Relaxed surfaces of NiPt3Zn4 (Cmmm)

Miller indices refer to the conventional cell with roughly a = 5.6 Å, b = 6.9 Å, c = 5.6 Å. A slab's termination, or an adsorbate's site, needn't be the most stable one. Unless it was free, the lattice is the bulk crystal's, which may come from another functional.

A (011) slab (4 Ni, 12 Pt and 16 Zn atoms), relaxed in RPBE:
32
Lattice="5.724 0 0 0 9.0764 0 0 0 20.9381" pbc="T T F"
Zn 1.447 1.255 7.004
Zn 4.277 1.255 7.004
Zn 1.416 5.829 7.025
Zn 4.308 5.829 7.025
Pt 2.862 3.523 7.223
Pt 0 8.046 7.231
Pt 0 3.564 7.28
Ni 2.862 8.058 7.345
Pt 0 0.941 9.32
Pt 2.862 0.909 9.33
Ni 0 5.452 9.333
Pt 2.862 5.481 9.306
Zn 1.446 3.189 9.44
Zn 4.278 3.189 9.44
Zn 1.413 7.681 9.393
Zn 4.311 7.681 9.393
Zn 1.449 0.51 11.545
Zn 4.275 0.51 11.545
Zn 1.416 5.001 11.498
Zn 4.308 5.001 11.498
Pt 0 2.709 11.632
Ni 2.862 2.739 11.605
Pt 2.862 7.25 11.618
Pt 0 7.281 11.608
Ni 0 0.132 13.594
Pt 2.862 0.144 13.707
Pt 2.862 4.626 13.658
Pt 0 4.667 13.715
Zn 1.446 2.361 13.913
Zn 4.278 2.361 13.913
Zn 1.415 6.935 13.934
Zn 4.309 6.935 13.934

A (011) slab with H added as an adsorbate (1 H, 4 Ni, 12 Pt and 16 Zn atoms), relaxed in RPBE with the first 16 atoms held:
33
Lattice="5.724 0 0 0 9.0764 0 0 0 20.9381" pbc="T T F"
Zn 1.447 1.255 5.754
Zn 4.277 1.255 5.754
Zn 1.416 5.829 5.775
Zn 4.308 5.829 5.775
Pt 2.862 3.523 5.973
Pt 0 3.564 6.03
Pt 0 8.046 5.981
Ni 2.862 8.058 6.095
Pt 0 0.941 8.07
Pt 2.862 0.909 8.08
Ni 0 5.452 8.083
Pt 2.862 5.481 8.056
Zn 1.413 7.681 8.143
Zn 4.311 7.681 8.143
Zn 1.446 3.189 8.19
Zn 4.278 3.189 8.19
Zn 1.414 4.992 10.24
Zn 4.305 4.993 10.248
Zn 1.455 0.501 10.315
Zn 4.276 0.489 10.303
Ni 2.863 2.718 10.345
Pt 5.721 2.693 10.371
Pt 2.858 7.255 10.369
Pt 5.722 7.276 10.35
Ni 0.017 0.141 12.408
Pt 2.85 4.646 12.407
Pt 2.875 0.144 12.532
Pt 0.006 4.682 12.459
Zn 4.277 2.445 12.631
Zn 1.441 2.382 12.669
Zn 1.409 6.944 12.705
Zn 4.308 6.907 12.673
H 4.379 0.464 13.407

A (011) slab with H added as an adsorbate (1 H, 4 Ni, 12 Pt and 16 Zn atoms), relaxed in RPBE with the first 16 atoms held:
33
Lattice="5.724 0 0 0 9.0764 0 0 0 20.9381" pbc="T T F"
Zn 1.447 1.255 5.754
Zn 4.277 1.255 5.754
Zn 1.416 5.829 5.775
Zn 4.308 5.829 5.775
Pt 2.862 3.523 5.973
Pt 0 3.564 6.03
Pt 0 8.046 5.981
Ni 2.862 8.058 6.095
Pt 0 0.941 8.07
Pt 2.862 0.909 8.08
Ni 0 5.452 8.083
Pt 2.862 5.481 8.056
Zn 1.413 7.681 8.143
Zn 4.311 7.681 8.143
Zn 1.446 3.189 8.19
Zn 4.278 3.189 8.19
Zn 1.424 5.009 10.247
Zn 4.3 5.01 10.248
Zn 1.457 0.505 10.31
Zn 4.269 0.505 10.308
Ni 2.862 2.732 10.339
Pt 0 2.697 10.365
Pt 0 7.278 10.362
Pt 2.862 7.301 10.373
Ni 0.001 0.094 12.355
Pt 2.861 4.603 12.406
Pt 0.001 4.649 12.46
Pt 2.869 0.101 12.569
Zn 1.435 2.352 12.623
Zn 4.289 2.356 12.624
Zn 1.42 6.905 12.7
Zn 4.306 6.902 12.702
H 2.877 0.555 14.099

A (011) slab with H added as an adsorbate (1 H, 4 Ni, 12 Pt and 16 Zn atoms), relaxed in RPBE with the first 16 atoms held:
33
Lattice="5.724 0 0 0 9.0764 0 0 0 20.9381" pbc="T T F"
Zn 1.447 1.255 5.754
Zn 4.277 1.255 5.754
Zn 1.416 5.829 5.775
Zn 4.308 5.829 5.775
Pt 2.862 3.523 5.973
Pt 0 3.564 6.03
Pt 0 8.046 5.981
Ni 2.862 8.058 6.095
Pt 0 0.941 8.07
Pt 2.862 0.909 8.08
Ni 0 5.452 8.083
Pt 2.862 5.481 8.056
Zn 1.413 7.681 8.143
Zn 4.311 7.681 8.143
Zn 1.446 3.189 8.19
Zn 4.278 3.189 8.19
Zn 1.449 0.502 10.296
Zn 4.279 0.501 10.279
Zn 1.423 4.978 10.28
Zn 4.31 4.992 10.255
Pt 0.001 7.261 10.342
Pt 0.003 2.713 10.375
Ni 2.866 2.733 10.351
Pt 2.859 7.23 10.367
Ni 5.704 0.169 12.342
Pt 2.887 0.177 12.444
Pt 2.9 4.639 12.492
Zn 1.44 2.348 12.642
Pt 5.703 4.686 12.554
Zn 4.295 2.371 12.699
Zn 4.309 6.981 12.713
Zn 1.384 7.073 12.659
H 1.448 4.982 13.493
